Relaxed structures from a DFT study of interstitial B at the (101) twin boundary in MnP-type NiSi

They can include metastable forms and reference structures, such as a clean host or a free molecule. Learned potentials proposed many of the starting structures, and made any amorphous part.

A slab (1 B, 112 Ni and 112 Si atoms), relaxed in r2SCAN with the first 40 atoms held:
225
Lattice="6.6893 7.5588 0 -6.6893 7.5588 0 0 0 38.27" pbc="T T F"
Ni -0.835 4.032 16.086
Ni -0.835 11.591 16.086
Ni 2.51 3.987 16.232
Si -2.513 5.596 16.167
Si 0.843 5.596 16.166
Si 4.176 5.596 16.167
Ni 2.51 11.546 16.232
Si 0.843 13.155 16.166
Ni -5.717 7.916 16.297
Ni -2.641 7.917 16.297
Ni 0.972 7.916 16.297
Ni 4.048 7.916 16.297
Ni -2.233 2.606 17.647
Ni 0.563 2.605 17.648
Ni -2.233 10.165 17.647
Ni 0.563 10.163 17.648
Si -0.835 8.24 17.679
Si 5.854 8.24 17.679
Si -4.179 8.942 17.774
Si 2.51 8.942 17.774
Si -4.178 5.164 18.203
Si 2.511 5.164 18.203
Si -0.835 4.461 18.295
Ni -2.232 6.383 18.331
Ni 0.562 6.382 18.329
Ni 4.457 6.383 18.331
Si -0.835 12.02 18.295
Ni 0.562 13.941 18.329
Ni -2.638 4.144 19.686
Ni 0.971 4.143 19.681
Ni -2.638 11.704 19.686
Ni 0.971 11.702 19.681
Si 0.845 1.825 19.814
Ni -4.18 7.777 19.752
Ni 2.509 7.777 19.752
Si -2.514 9.383 19.81
Si 0.845 9.383 19.814
Si 4.175 9.383 19.81
Ni -0.833 7.823 19.89
Ni 5.856 7.823 19.89
Ni -0.617 3.342 6.494
Ni 2.294 3.338 6.496
Si -4.117 5.81 6.546
Ni -2.259 7.223 6.53
Ni 3.93 7.223 6.53
Ni -5.852 7.372 6.531
Ni -0.803 11.113 6.483
Ni 2.478 11.115 6.486
Si -0.898 13.367 6.544
Si -0.714 5.577 6.557
Si 2.393 5.571 6.554
Ni 0.845 7.239 6.573
B 0.837 1.859 6.667
Si -3.964 8.681 6.941
Si 5.636 8.684 6.93
Si -0.739 8.903 7.021
Si 2.416 8.905 7.024
Si -2.466 3.168 7.795
Si -2.546 10.724 7.795
Si 0.836 10.753 7.89
Si 0.837 3.345 8.119
Si -2.471 6.276 8.543
Si 4.15 6.278 8.543
Si 0.836 13.836 8.492
Si 0.839 6.25 8.582
Ni -4.156 4.748 8.721
Ni -0.859 12.305 8.721
Ni 0.831 1.01 8.755
Ni -0.874 4.688 8.8
Ni 2.554 4.687 8.799
Ni -2.467 8.543 8.751
Ni 0.834 8.543 8.791
Ni 4.153 8.545 8.75
Ni -2.516 3.201 10.145
Ni -4.187 6.926 10.121
Ni 5.861 6.924 10.128
Ni -2.498 10.758 10.145
Ni -0.835 6.919 10.167
Ni 2.512 6.922 10.16
Ni 0.836 10.782 10.171
Si -0.843 1.613 10.3
Ni 0.838 3.211 10.289
Si -4.172 9.176 10.284
Si -0.831 9.181 10.314
Si 2.505 9.187 10.299
Si -4.18 4.725 10.961
Si -0.858 4.721 11.031
Si 2.536 4.729 11.027
Si -0.833 12.278 10.966
Si -5.854 6.647 11.696
Si -2.518 6.638 11.705
Si 0.837 6.634 11.714
Si 4.198 6.638 11.706
Si 0.837 2.154 12.332
Si -2.499 9.738 12.265
Si 0.837 9.738 12.282
Si 4.179 9.739 12.265
Ni -4.168 8.155 12.442
Ni 2.511 8.158 12.441
Ni -0.832 8.155 12.482
Ni 5.845 8.153 12.485
Ni 0.845 11.996 12.536
Ni -2.537 4.431 12.554
Ni 0.846 4.428 12.565
Ni -2.486 11.988 12.554
Ni -0.834 10.347 13.845
Ni -0.85 2.787 13.851
Ni -4.167 10.383 13.856
Ni 2.506 10.383 13.851
Ni -5.857 6.646 13.969
Ni -2.507 6.647 13.977
Ni 0.832 6.64 13.978
Ni 4.189 6.646 13.978
Si -0.844 5.077 14.112
Si -0.828 12.639 14.116
Si -4.186 5.076 14.176
Si 2.517 5.074 14.174
Si -4.178 8.183 14.673
Si 2.509 8.18 14.671
Si -0.833 8.144 14.795
Si 5.852 8.146 14.798
Si 0.834 2.524 15.401
Si -2.501 10.08 15.407
Si 0.834 10.079 15.405
Si 4.178 10.08 15.408
Si -2.505 6.311 20.572
Si 0.833 6.308 20.57
Si 4.184 6.311 20.572
Si 0.834 13.866 20.57
Si -0.833 4.372 21.178
Si -0.833 11.931 21.178
Si 2.508 4.409 21.303
Si 2.508 11.967 21.303
Si -4.18 8.863 21.81
Si 2.509 8.863 21.81
Si -0.835 1.306 21.868
Si -0.835 8.865 21.867
Ni -2.504 2.869 22.009
Ni 0.832 2.871 22.005
Ni -2.504 10.428 22.009
Ni 0.832 10.43 22.004
Ni -4.183 6.613 22.123
Ni -0.834 6.577 22.129
Ni 2.506 6.613 22.124
Ni -0.834 14.136 22.128
Ni -5.846 8.218 23.443
Ni -2.513 8.217 23.439
Ni 0.844 8.218 23.444
Ni 4.177 8.217 23.438
Ni -0.829 4.377 23.49
Ni 2.505 4.378 23.532
Ni -0.828 11.936 23.49
Ni 2.505 11.937 23.532
Si -2.505 5.951 23.669
Si 0.837 5.966 23.692
Si 4.184 5.951 23.669
Si 0.837 13.525 23.692
Si -2.506 2.861 24.275
Si 0.835 2.862 24.274
Si -2.506 10.42 24.275
Si 0.834 10.42 24.274
Si -0.828 0.939 25.005
Si -4.185 8.504 25.011
Si -0.828 8.498 25.005
Si 2.504 8.504 25.01
Si -4.188 5.414 25.646
Si -0.829 5.406 25.633
Si 2.501 5.414 25.646
Si -0.829 12.965 25.633
Ni -0.837 3.151 25.838
Ni 2.509 3.155 25.844
Ni -5.855 6.988 25.839
Ni -2.508 6.995 25.758
Ni 0.834 6.988 25.839
Ni 4.182 6.995 25.758
Ni -0.837 10.71 25.838
Ni 2.509 10.713 25.844
Ni -2.505 4.741 27.178
Ni 4.184 4.741 27.178
Ni 0.836 4.795 27.215
Ni 0.837 12.354 27.215
Ni -4.193 8.473 27.277
Ni -0.821 8.473 27.276
Ni 2.496 8.473 27.277
Ni 5.869 8.473 27.275
Si 0.837 2.509 27.406
Si -2.508 10.057 27.444
Si 0.837 10.067 27.406
Si 4.182 10.057 27.443
Si -2.506 6.924 27.981
Si 4.183 6.924 27.981
Si -5.852 6.981 28.2
Si 0.837 6.981 28.2
Si -4.161 5.039 28.791
Si -0.853 5.039 28.793
Si 2.528 5.039 28.791
Si -0.852 12.597 28.792
Si -0.847 1.983 29.34
Si -4.171 9.54 29.346
Si -0.847 9.541 29.34
Si 2.519 9.54 29.346
Ni 0.837 3.504 29.451
Ni 0.837 11.063 29.451
Ni -2.509 3.543 29.618
Ni -2.509 11.102 29.619
Ni -3.929 7.232 29.694
Ni -1.085 7.234 29.694
Ni 2.76 7.233 29.693
Ni 5.604 7.234 29.694
Ni -0.412 5.072 30.997
Ni 2.089 5.074 30.995
Si -2.506 5.746 30.987
Si 4.183 5.747 30.986
Ni -0.412 12.631 30.997
Ni 2.089 12.632 30.995
Si -5.853 7.021 31.051
Si 0.837 7.021 31.051
Si -2.504 8.932 31.165
Si 4.185 8.931 31.165
Ni -0.339 1.408 31.415
Ni -4.668 8.959 31.426
Ni -0.339 8.966 31.416
Ni 2.021 8.96 31.425
Si 0.846 3.304 31.8
Si 0.843 10.863 31.8

A slab (1 B, 112 Ni and 112 Si atoms), relaxed in r2SCAN with the first 40 atoms held:
225
Lattice="6.6893 7.5588 0 -6.6893 7.5588 0 0 0 38.27" pbc="T T F"
Ni -0.835 4.032 16.086
Ni -0.835 11.591 16.086
Ni 2.51 3.987 16.232
Si -2.513 5.596 16.167
Si 0.843 5.596 16.166
Si 4.176 5.596 16.167
Ni 2.51 11.546 16.232
Si 0.843 13.155 16.166
Ni -5.717 7.916 16.297
Ni -2.641 7.917 16.297
Ni 0.972 7.916 16.297
Ni 4.048 7.916 16.297
Ni -2.233 2.606 17.647
Ni 0.563 2.605 17.648
Ni -2.233 10.165 17.647
Ni 0.563 10.163 17.648
Si -0.835 8.24 17.679
Si 5.854 8.24 17.679
Si -4.179 8.942 17.774
Si 2.51 8.942 17.774
Si -4.178 5.164 18.203
Si 2.511 5.164 18.203
Si -0.835 4.461 18.295
Ni -2.232 6.383 18.331
Ni 0.562 6.382 18.329
Ni 4.457 6.383 18.331
Si -0.835 12.02 18.295
Ni 0.562 13.941 18.329
Ni -2.638 4.144 19.686
Ni 0.971 4.143 19.681
Ni -2.638 11.704 19.686
Ni 0.971 11.702 19.681
Si 0.845 1.825 19.814
Ni -4.18 7.777 19.752
Ni 2.509 7.777 19.752
Si -2.514 9.383 19.81
Si 0.845 9.383 19.814
Si 4.175 9.383 19.81
Ni -0.833 7.823 19.89
Ni 5.856 7.823 19.89
Ni -0.836 3.483 6.493
Ni 2.509 3.481 6.496
Si -4.181 5.721 6.548
Si 2.511 5.721 6.549
Ni -5.85 7.279 6.548
Ni -2.513 7.28 6.549
Ni 0.842 7.28 6.548
Ni 4.18 7.28 6.549
Ni -0.836 11.04 6.493
Ni 2.509 11.039 6.496
Si -0.836 5.726 6.551
Si -0.835 13.282 6.55
Si -0.835 1.274 7.085
Si -4.182 8.833 7.094
Si -0.836 8.831 7.086
Si 2.51 8.832 7.095
Si -2.506 3.148 7.88
Si 0.835 3.148 7.88
Si -2.506 10.707 7.88
Si 0.835 10.706 7.88
Si -2.507 6.268 8.539
Si 0.837 6.268 8.538
Si 4.184 6.268 8.539
Si 0.836 13.827 8.538
Ni -0.835 4.717 8.748
Ni 2.51 4.717 8.748
Ni -0.835 12.274 8.748
Ni 2.509 12.276 8.748
Ni 0.831 0.975 8.788
Ni -2.503 8.533 8.788
Ni 0.832 8.533 8.788
Ni 4.188 8.533 8.788
Ni -4.18 6.922 10.15
Ni 2.51 6.922 10.15
Ni -2.508 3.211 10.178
Ni 0.836 3.211 10.178
Ni -0.835 6.92 10.156
Ni 5.854 6.92 10.156
Ni -2.508 10.77 10.178
Ni 0.836 10.77 10.177
Si -0.837 1.619 10.32
Si -4.182 9.183 10.303
Si -0.837 9.178 10.319
Si 2.509 9.183 10.303
Si -0.834 4.714 10.988
Si 2.511 4.719 10.983
Si -0.834 12.272 10.988
Si 2.511 12.278 10.983
Si -5.854 6.637 11.705
Si -2.505 6.638 11.704
Si 0.835 6.638 11.704
Si 4.184 6.638 11.705
Si 0.837 2.176 12.283
Si -2.505 9.734 12.283
Si 0.837 9.735 12.282
Si 4.184 9.734 12.283
Ni -4.18 8.157 12.445
Ni 2.51 8.158 12.445
Ni -0.834 8.156 12.487
Ni 5.856 8.156 12.488
Ni -2.512 4.431 12.55
Ni 0.845 4.431 12.551
Ni -2.512 11.989 12.55
Ni 0.845 11.99 12.551
Ni -0.836 2.787 13.848
Ni -0.836 10.346 13.848
Ni -4.18 10.383 13.854
Ni 2.509 10.383 13.854
Ni -5.858 6.643 13.975
Ni -2.504 6.643 13.975
Ni 0.832 6.644 13.975
Ni 4.186 6.643 13.975
Si -0.835 5.077 14.112
Si -0.836 12.636 14.112
Si -4.18 5.074 14.173
Si 2.51 5.074 14.173
Si -4.18 8.181 14.673
Si 2.51 8.181 14.673
Si -0.835 8.146 14.798
Si 5.854 8.145 14.798
Si 0.835 2.522 15.405
Si -2.506 10.081 15.405
Si 0.835 10.081 15.405
Si 4.183 10.081 15.405
Si -2.501 6.31 20.572
Si 0.834 6.308 20.567
Si 4.181 6.312 20.572
Si 0.834 13.868 20.568
Si -0.83 4.372 21.181
Si -0.837 11.933 21.174
Si 2.506 4.409 21.305
Si 2.511 11.969 21.299
Si -4.181 8.86 21.811
Si 2.511 8.866 21.81
Si -0.833 1.302 21.87
Si -0.837 8.868 21.866
Ni -2.499 2.87 22.009
Ni 0.833 2.867 22.012
Ni -2.508 10.428 22.009
Ni 0.831 10.434 21.995
Ni -4.181 6.611 22.121
Ni -0.828 6.577 22.129
Ni 2.501 6.614 22.124
Ni -0.834 14.134 22.125
Ni -5.844 8.216 23.45
Ni -2.512 8.219 23.438
Ni 0.844 8.217 23.429
Ni 4.177 8.219 23.438
Ni -0.824 4.376 23.493
Ni 2.501 4.377 23.535
Ni -0.833 11.936 23.481
Ni 2.51 11.938 23.523
Si -2.499 5.95 23.665
Si 0.836 5.97 23.708
Si 4.179 5.95 23.663
Si 0.836 13.519 23.686
Si -2.492 2.862 24.277
Si 0.835 2.859 24.281
Si -2.518 10.421 24.278
Si 0.834 10.419 24.263
Si -4.177 8.5 25.024
Si -0.818 8.492 25
Si 2.495 8.498 25.003
Si 5.854 8.495 25.018
Si -4.167 5.415 25.637
Si -0.807 5.395 25.649
Si -0.848 12.965 25.623
Si 2.481 5.402 25.663
Ni -5.854 7.001 25.815
Ni -2.489 6.988 25.757
Ni 4.165 6.988 25.756
Ni -0.842 10.707 25.824
Ni 2.516 10.71 25.828
Ni -0.82 3.146 25.858
Ni 2.493 3.149 25.863
Ni 0.836 6.976 25.865
Ni -2.467 4.765 27.182
Ni 4.149 4.765 27.181
Ni 0.838 12.376 27.153
Ni -0.817 0.958 27.292
Ni 0.836 4.8 27.282
Ni -4.196 8.518 27.293
Ni -0.802 8.478 27.267
Ni 2.48 8.479 27.266
Si -2.481 10.063 27.424
Si 0.837 10.084 27.367
Si 4.159 10.063 27.424
Si 0.837 2.538 27.497
Si -2.518 6.967 27.973
Si 4.195 6.966 27.972
Si -5.852 7.036 28.163
Si 0.838 6.961 28.239
Si -4.206 5.134 28.709
Si -0.806 12.693 28.708
Si -0.854 5.034 28.953
Si 2.53 5.034 28.951
Si -0.914 2.053 29.416
Si -0.78 9.524 29.384
Si 2.456 9.524 29.384
Si -4.1 9.612 29.417
Ni 0.838 11.124 29.371
Ni -2.685 3.609 29.458
Ni 0.838 3.561 29.542
Ni -2.328 11.168 29.458
Ni -3.999 7.271 29.638
Ni -1.051 7.258 29.591
Ni 2.727 7.257 29.589
Ni 5.674 7.271 29.638
Si -2.401 5.793 30.822
Si 4.076 5.792 30.822
Si 0.838 6.929 30.949
Ni -0.431 12.674 30.937
Ni 2.106 12.674 30.939
Ni -1.031 3.953 31.141
Ni 2.706 3.953 31.141
Si -5.852 7.075 31.056
B 0.838 4.93 31.228
Si -2.426 9.747 31.377
Si 4.101 9.746 31.376
Ni -0.445 1.405 31.479
Ni -0.406 8.83 31.475
Ni 2.08 8.831 31.474
Ni -4.569 8.963 31.481
Si 0.836 10.722 31.616
Si 0.837 3.123 32.094

A slab (112 Ni and 112 Si atoms), relaxed in r2SCAN with the first 40 atoms held:
224
Lattice="6.6893 7.5588 0 -6.6893 7.5588 0 0 0 38.27" pbc="T T F"
Ni -0.835 4.032 16.086
Ni -0.835 11.591 16.086
Ni 2.51 3.987 16.232
Si -2.513 5.596 16.167
Si 0.843 5.596 16.166
Si 4.176 5.596 16.167
Ni 2.51 11.546 16.232
Si 0.843 13.155 16.166
Ni -5.717 7.916 16.297
Ni -2.641 7.917 16.297
Ni 0.972 7.916 16.297
Ni 4.048 7.916 16.297
Ni -2.233 2.606 17.647
Ni 0.563 2.605 17.648
Ni -2.233 10.165 17.647
Ni 0.563 10.163 17.648
Si -0.835 8.24 17.679
Si 5.854 8.24 17.679
Si -4.179 8.942 17.774
Si 2.51 8.942 17.774
Si -4.178 5.164 18.203
Si 2.511 5.164 18.203
Si -0.835 4.461 18.295
Ni -2.232 6.383 18.331
Ni 0.562 6.382 18.329
Ni 4.457 6.383 18.331
Si -0.835 12.02 18.295
Ni 0.562 13.941 18.329
Ni -2.638 4.144 19.686
Ni 0.971 4.143 19.681
Ni -2.638 11.704 19.686
Ni 0.971 11.702 19.681
Si 0.845 1.825 19.814
Ni -4.18 7.777 19.752
Ni 2.509 7.777 19.752
Si -2.514 9.383 19.81
Si 0.845 9.383 19.814
Si 4.175 9.383 19.81
Ni -0.833 7.823 19.89
Ni 5.856 7.823 19.89
Ni -0.835 3.482 6.493
Ni 2.509 3.48 6.496
Si -4.18 5.72 6.548
Si 2.51 5.721 6.548
Ni -5.849 7.279 6.548
Ni -2.511 7.28 6.548
Ni 0.841 7.279 6.548
Ni 4.179 7.279 6.548
Ni -0.835 11.04 6.493
Ni 2.509 11.039 6.496
Si -0.835 5.725 6.55
Si -0.835 13.283 6.55
Si -0.835 1.273 7.085
Si -4.181 8.832 7.094
Si -0.836 8.832 7.085
Si 2.509 8.832 7.094
Si -2.506 3.148 7.88
Si 0.835 3.147 7.88
Si -2.506 10.707 7.88
Si 0.835 10.706 7.88
Si -2.506 6.268 8.539
Si 0.837 6.268 8.538
Si 4.184 6.268 8.539
Si 0.837 13.827 8.538
Ni -0.835 4.716 8.748
Ni 2.51 4.717 8.748
Ni -0.835 12.275 8.748
Ni 2.51 12.276 8.748
Ni 0.831 0.974 8.788
Ni -2.503 8.533 8.788
Ni 0.832 8.533 8.788
Ni 4.187 8.533 8.788
Ni -4.18 6.922 10.15
Ni 2.509 6.922 10.149
Ni -2.508 3.211 10.177
Ni 0.836 3.211 10.177
Ni -0.835 6.919 10.156
Ni 5.854 6.919 10.156
Ni -2.508 10.77 10.177
Ni 0.836 10.769 10.177
Si -0.837 1.619 10.32
Si -4.181 9.183 10.303
Si -0.837 9.178 10.319
Si 2.509 9.183 10.303
Si -0.834 4.713 10.988
Si 2.511 4.719 10.983
Si -0.834 12.272 10.988
Si 2.511 12.278 10.983
Si -5.854 6.637 11.704
Si -2.505 6.638 11.705
Si 0.835 6.638 11.704
Si 4.184 6.638 11.704
Si 0.837 2.176 12.283
Si -2.505 9.734 12.283
Si 0.837 9.735 12.282
Si 4.184 9.734 12.283
Ni -4.18 8.157 12.445
Ni 2.51 8.157 12.445
Ni -0.834 8.156 12.487
Ni 5.856 8.155 12.487
Ni -2.512 4.43 12.55
Ni 0.845 4.431 12.551
Ni -2.512 11.989 12.55
Ni 0.845 11.99 12.55
Ni -0.836 2.787 13.848
Ni -0.836 10.346 13.848
Ni -4.18 10.383 13.854
Ni 2.509 10.383 13.854
Ni -5.858 6.643 13.975
Ni -2.504 6.643 13.975
Ni 0.832 6.643 13.975
Ni 4.185 6.643 13.975
Si -0.835 5.077 14.112
Si -0.835 12.636 14.112
Si -4.18 5.074 14.173
Si 2.509 5.074 14.173
Si -4.18 8.181 14.673
Si 2.51 8.181 14.673
Si -0.835 8.146 14.798
Si 5.854 8.145 14.798
Si 0.835 2.522 15.405
Si -2.506 10.081 15.405
Si 0.835 10.081 15.405
Si 4.183 10.08 15.405
Si -2.502 6.311 20.572
Si 0.834 6.308 20.568
Si 4.182 6.312 20.572
Si 0.834 13.869 20.569
Si -0.831 4.373 21.181
Si -0.836 11.935 21.175
Si 2.506 4.409 21.305
Si 2.511 11.971 21.3
Si -4.181 8.861 21.811
Si 2.512 8.866 21.808
Si -0.833 1.304 21.869
Si -0.839 8.868 21.865
Ni -2.5 2.871 22.006
Ni 0.833 2.868 22.013
Ni -2.507 10.43 22.007
Ni 0.831 10.435 21.992
Ni -4.18 6.612 22.125
Ni -0.83 6.578 22.128
Ni 2.504 6.614 22.123
Ni -0.835 14.135 22.129
Ni -2.514 8.221 23.439
Ni 0.843 8.213 23.423
Ni 4.179 8.22 23.439
Ni -0.827 4.376 23.492
Ni 2.504 4.376 23.533
Ni -5.844 8.222 23.452
Ni -0.831 11.944 23.486
Ni 2.508 11.946 23.527
Si -2.496 5.956 23.672
Si 0.837 5.965 23.705
Si 4.175 5.955 23.67
Si 0.837 13.528 23.692
Si -2.496 2.866 24.274
Si 0.835 2.862 24.284
Si -2.514 10.423 24.276
Si 0.835 10.416 24.253
Si -4.173 8.501 25.028
Si -0.816 8.496 24.989
Si 2.493 8.503 24.992
Si 5.85 8.496 25.021
Si -4.167 5.43 25.64
Si -0.811 5.391 25.649
Si -0.847 12.981 25.627
Si 2.486 5.397 25.663
Ni -5.854 7.017 25.817
Ni -2.477 6.989 25.774
Ni 4.154 6.989 25.773
Ni -0.828 10.717 25.812
Ni 2.502 10.721 25.817
Ni -0.824 3.143 25.856
Ni 2.498 3.146 25.862
Ni 0.837 6.971 25.854
Ni -2.485 4.78 27.184
Ni 4.166 4.779 27.184
Ni -0.786 8.46 27.25
Ni 2.465 8.46 27.248
Ni 0.838 12.384 27.157
Ni -0.838 0.956 27.296
Ni 0.836 4.795 27.265
Ni -4.176 8.516 27.297
Si -2.46 10.063 27.398
Si 0.838 10.096 27.392
Si 4.138 10.064 27.397
Si 0.837 2.525 27.482
Si -2.487 6.965 28.005
Si 4.165 6.964 28.004
Si 0.838 6.934 28.238
Si -5.852 7.054 28.169
Si -4.236 5.144 28.735
Si -0.776 12.702 28.734
Si -0.86 5.013 28.937
Si 2.537 5.013 28.936
Si -0.806 9.499 29.319
Si 2.482 9.499 29.318
Si -0.942 2.069 29.4
Ni -2.718 3.611 29.413
Si -4.073 9.628 29.401
Ni -2.296 11.17 29.414
Ni 0.837 3.53 29.501
Ni 0.839 11.093 29.458
Ni -3.991 7.294 29.642
Ni 5.667 7.294 29.642
Ni -1.025 7.224 29.676
Ni 2.703 7.223 29.675
Si -2.439 5.8 30.858
Si 4.115 5.797 30.858
Si 0.839 7.363 30.94
Ni -4.606 5.206 30.967
Ni -0.406 12.767 30.966
Ni -1.058 4 31.082
Ni 2.731 4 31.08
Si -5.851 7.165 31.085
Si -2.478 9.85 31.407
Si 4.153 9.846 31.404
Ni -0.421 1.487 31.472
Ni -4.594 9.047 31.473
Ni -0.399 9.144 31.452
Ni 2.071 9.149 31.45
Si 0.832 10.975 31.805
Si 0.837 3.275 31.918

A slab (1 B, 112 Ni and 112 Si atoms), relaxed in r2SCAN with the first 40 atoms held:
225
Lattice="6.6893 7.5588 0 -6.6893 7.5588 0 0 0 38.27" pbc="T T F"
Ni -0.835 4.032 16.086
Ni -0.835 11.591 16.086
Ni 2.51 3.987 16.232
Si -2.513 5.596 16.167
Si 0.843 5.596 16.166
Si 4.176 5.596 16.167
Ni 2.51 11.546 16.232
Si 0.843 13.155 16.166
Ni -5.717 7.916 16.297
Ni -2.641 7.917 16.297
Ni 0.972 7.916 16.297
Ni 4.048 7.916 16.297
Ni -2.233 2.606 17.647
Ni 0.563 2.605 17.648
Ni -2.233 10.165 17.647
Ni 0.563 10.163 17.648
Si -0.835 8.24 17.679
Si 5.854 8.24 17.679
Si -4.179 8.942 17.774
Si 2.51 8.942 17.774
Si -4.178 5.164 18.203
Si 2.511 5.164 18.203
Si -0.835 4.461 18.295
Ni -2.232 6.383 18.331
Ni 0.562 6.382 18.329
Ni 4.457 6.383 18.331
Si -0.835 12.02 18.295
Ni 0.562 13.941 18.329
Ni -2.638 4.144 19.686
Ni 0.971 4.143 19.681
Ni -2.638 11.704 19.686
Ni 0.971 11.702 19.681
Si 0.845 1.825 19.814
Ni -4.18 7.777 19.752
Ni 2.509 7.777 19.752
Si -2.514 9.383 19.81
Si 0.845 9.383 19.814
Si 4.175 9.383 19.81
Ni -0.833 7.823 19.89
Ni 5.856 7.823 19.89
B 0.839 5.076 6.102
Ni -0.535 3.617 6.463
Ni 2.213 3.615 6.466
Si -4.29 5.632 6.509
Si -1.07 5.791 6.495
Si 2.748 5.789 6.492
Ni -5.848 7.276 6.541
Ni -0.818 10.957 6.474
Ni 2.493 10.956 6.476
Si -0.719 13.192 6.509
Ni 0.84 7.092 6.587
Ni -2.724 7.289 6.551
Ni 4.399 7.29 6.55
Si -0.722 1.364 7.06
Si -0.866 8.745 7.074
Si 2.542 8.745 7.075
Si -4.291 8.923 7.067
Si -2.407 3.173 7.769
Si -2.604 10.731 7.769
Si 0.837 10.643 7.858
Si 0.836 3.138 8.08
Si 0.837 13.793 8.541
Si -2.573 6.299 8.564
Si 4.251 6.299 8.562
Si 0.837 6.241 8.651
Ni -2.575 8.562 8.75
Ni 4.259 8.563 8.749
Ni -0.846 12.236 8.72
Ni 2.524 12.236 8.72
Ni 0.833 0.959 8.836
Ni -0.886 4.757 8.761
Ni 2.564 4.759 8.76
Ni 0.837 8.484 8.753
Ni -2.499 3.197 10.137
Ni 2.549 6.928 10.146
Ni 0.837 10.74 10.141
Ni -2.514 10.756 10.136
Ni -4.218 6.914 10.159
Ni -0.874 6.926 10.152
Ni 5.892 6.912 10.165
Ni 0.837 3.247 10.268
Si -4.187 9.183 10.334
Si -0.853 9.173 10.274
Si 2.528 9.178 10.262
Si -0.829 1.618 10.351
Si -0.864 4.727 11.005
Si 2.542 4.733 11
Si -0.826 12.251 10.967
Si 2.503 12.257 10.962
Si -5.854 6.614 11.732
Si -2.534 6.632 11.711
Si 4.213 6.632 11.712
Si 0.835 6.658 11.689
Si 0.838 2.176 12.333
Si -2.503 9.738 12.268
Si 0.836 9.72 12.26
Si 4.183 9.737 12.269
Ni 2.521 8.153 12.43
Ni 0.846 4.449 12.547
Ni -4.179 8.157 12.458
Ni -0.845 8.151 12.47
Ni 5.857 8.155 12.501
Ni -2.492 11.985 12.55
Ni 0.845 11.972 12.549
Ni -2.53 4.426 12.55
Ni -0.831 10.342 13.841
Ni 2.504 10.377 13.847
Ni -0.849 2.792 13.854
Ni -4.168 10.389 13.859
Ni -5.857 6.643 13.987
Ni -2.511 6.643 13.979
Ni 0.832 6.641 13.964
Ni 4.193 6.643 13.979
Si -0.841 5.08 14.111
Si -0.83 12.632 14.114
Si -4.184 5.069 14.175
Si 2.515 5.078 14.172
Si -4.178 8.188 14.681
Si 2.509 8.177 14.665
Si -0.834 8.142 14.787
Si 5.854 8.149 14.808
Si 0.834 2.527 15.404
Si -2.498 10.08 15.405
Si 0.834 10.076 15.402
Si 4.175 10.08 15.406
Si -2.505 6.31 20.572
Si 0.833 6.307 20.57
Si 4.184 6.311 20.572
Si 0.833 13.866 20.57
Si -0.834 4.372 21.178
Si -0.833 11.931 21.178
Si 2.508 4.408 21.302
Si 2.508 11.967 21.302
Si -4.18 8.863 21.809
Si 2.509 8.863 21.81
Si -0.835 1.306 21.867
Si -0.835 8.864 21.867
Ni -2.504 2.869 22.009
Ni 0.832 2.87 22.005
Ni -2.504 10.428 22.009
Ni 0.832 10.429 22.004
Ni -4.183 6.613 22.123
Ni -0.834 6.577 22.128
Ni 2.506 6.613 22.123
Ni -0.834 14.136 22.128
Ni -5.846 8.218 23.443
Ni -2.513 8.216 23.438
Ni 0.844 8.218 23.443
Ni 4.177 8.216 23.438
Ni -0.829 4.376 23.489
Ni 2.505 4.377 23.531
Ni -0.828 11.935 23.489
Ni 2.505 11.936 23.531
Si -2.505 5.95 23.668
Si 4.184 5.95 23.668
Si 0.837 5.965 23.691
Si 0.837 13.524 23.691
Si -2.506 2.86 24.275
Si 0.835 2.861 24.274
Si -2.506 10.419 24.275
Si 0.835 10.419 24.274
Si -0.828 0.938 25.005
Si -4.185 8.503 25.01
Si -0.828 8.497 25.005
Si 2.504 8.503 25.01
Si -4.188 5.413 25.646
Si -0.829 5.405 25.632
Si 2.501 5.413 25.645
Si -0.829 12.964 25.632
Ni -0.837 3.15 25.838
Ni 2.509 3.154 25.843
Ni -5.855 6.987 25.838
Ni -2.508 6.994 25.758
Ni 0.834 6.987 25.838
Ni 4.182 6.994 25.758
Ni -0.837 10.709 25.837
Ni 2.509 10.712 25.843
Ni -2.505 4.74 27.177
Ni 4.184 4.74 27.177
Ni 0.837 4.793 27.214
Ni 0.837 12.352 27.214
Ni -4.193 8.472 27.276
Ni -0.821 8.472 27.275
Ni 2.496 8.472 27.276
Ni 5.869 8.472 27.275
Si 0.837 2.507 27.406
Si -2.508 10.056 27.443
Si 0.837 10.066 27.406
Si 4.182 10.056 27.443
Si -2.506 6.923 27.981
Si 4.183 6.923 27.981
Si -5.852 6.98 28.199
Si 0.837 6.98 28.199
Si -4.162 5.037 28.79
Si -0.852 5.037 28.791
Si 2.528 5.037 28.79
Si -0.852 12.596 28.791
Si -0.847 1.981 29.34
Si -4.17 9.539 29.347
Si -0.847 9.54 29.34
Si 2.519 9.539 29.347
Ni 0.837 3.503 29.449
Ni 0.837 11.062 29.449
Ni -2.509 3.542 29.617
Ni -2.509 11.101 29.617
Ni -3.929 7.231 29.693
Ni -1.085 7.232 29.693
Ni 2.76 7.231 29.692
Ni 5.605 7.232 29.693
Ni -0.412 5.07 30.995
Ni 2.089 5.072 30.994
Si -2.506 5.745 30.986
Si 4.183 5.745 30.986
Ni -0.412 12.629 30.995
Ni 2.09 12.63 30.994
Si -5.852 7.018 31.051
Si 0.837 7.018 31.051
Si -2.504 8.928 31.165
Si 4.185 8.928 31.165
Ni -0.339 1.405 31.416
Ni -4.668 8.956 31.426
Ni -0.339 8.964 31.416
Ni 2.021 8.956 31.426
Si 0.845 3.301 31.797
Si 0.845 10.86 31.797
